Relaxed surfaces of SrCeO3 (Pnma)

Miller indices refer to the conventional cell with roughly a = 6.2 Å, b = 8.6 Å, c = 6.0 Å. A slab's termination, or an adsorbate's site, needn't be the most stable one. Unless it was free, the lattice is the bulk crystal's, which may come from another functional.

A (111) slab (12 Ce, 36 O and 12 Sr atoms), relaxed in r2SCAN with the first 23 atoms held:
60
Lattice="8.6141 0 0 4.1915 9.6155 0 0 0 27.6241" pbc="T T F"
O 0.183 0.314 11.56
O 6.992 6.212 11.64
O 7.293 2.995 12.135
Sr 4.693 7.616 12.508
Sr 8.884 7.563 12.615
O 4.471 4.53 12.741
O 2.074 2.575 12.973
O 6.992 9.152 13.112
Ce 2.327 4.796 13.339
Ce 6.634 4.796 13.339
O 6.276 0.44 13.567
O 11.194 7.016 13.706
O 8.797 5.062 13.938
Sr 4.384 2.029 14.064
Sr 8.575 1.976 14.17
O 5.974 6.596 14.544
O 6.276 3.379 15.039
O 4.471 9.278 15.119
Ce 6.634 8.64 15.264
Ce 10.941 8.64 15.264
O 8.797 8.001 15.41
O 2.801 4.285 15.49
O 3.102 1.067 15.984
O 10.935 8.308 8.06
Sr 4.908 0.117 8.819
Sr 4.354 9.502 8.942
O 8.696 6.144 8.985
O 6.1 4.665 9.241
O 7.013 1.459 9.431
Ce 6.582 6.619 9.502
Ce 10.739 6.808 9.469
O 6.805 8.888 9.528
O 1.838 2.267 9.761
O 4.358 7.084 9.941
Sr 8.454 3.762 10.037
Sr 4.119 3.885 10.398
O 10.06 8.492 10.725
O 4.465 1.574 11.126
O 10.619 5.246 11.088
Ce 2.314 0.977 11.337
Ce 6.643 0.976 11.451
Sr 9.201 5.681 16.351
Sr 4.597 5.616 16.473
O 8.829 2.614 16.692
O 6.521 0.7 16.848
O 11.4 7.277 16.932
Ce 6.711 2.887 17.116
Ce 2.445 2.861 17.358
O 7.024 5.124 17.523
O 6.355 8.145 17.478
O 4.713 3.011 17.697
Sr 0.233 0.064 17.903
Sr 4.356 0.096 17.995
O 10.602 4.904 18.326
O 2.24 1.336 18.691
Ce 6.753 6.66 18.981
O 8.738 7.344 18.951
O 4.738 6.335 19.076
Ce 11.069 6.846 19.122
O 11.437 8.739 19.505
